Relaxed crystal structures

Ra2HgP2 (Ibam), relaxed in r2SCAN+rVV10:
{"group": "Ibam", "cell": {"a": 13.662, "b": 7.075, "c": 6.778}, "sites": [["Ra", "8j", 0.3594, 0.1885, 0], ["Hg", "4a", 0, 0, 0.25], ["P", "8j", 0.1102, 0.2106, 0]]}
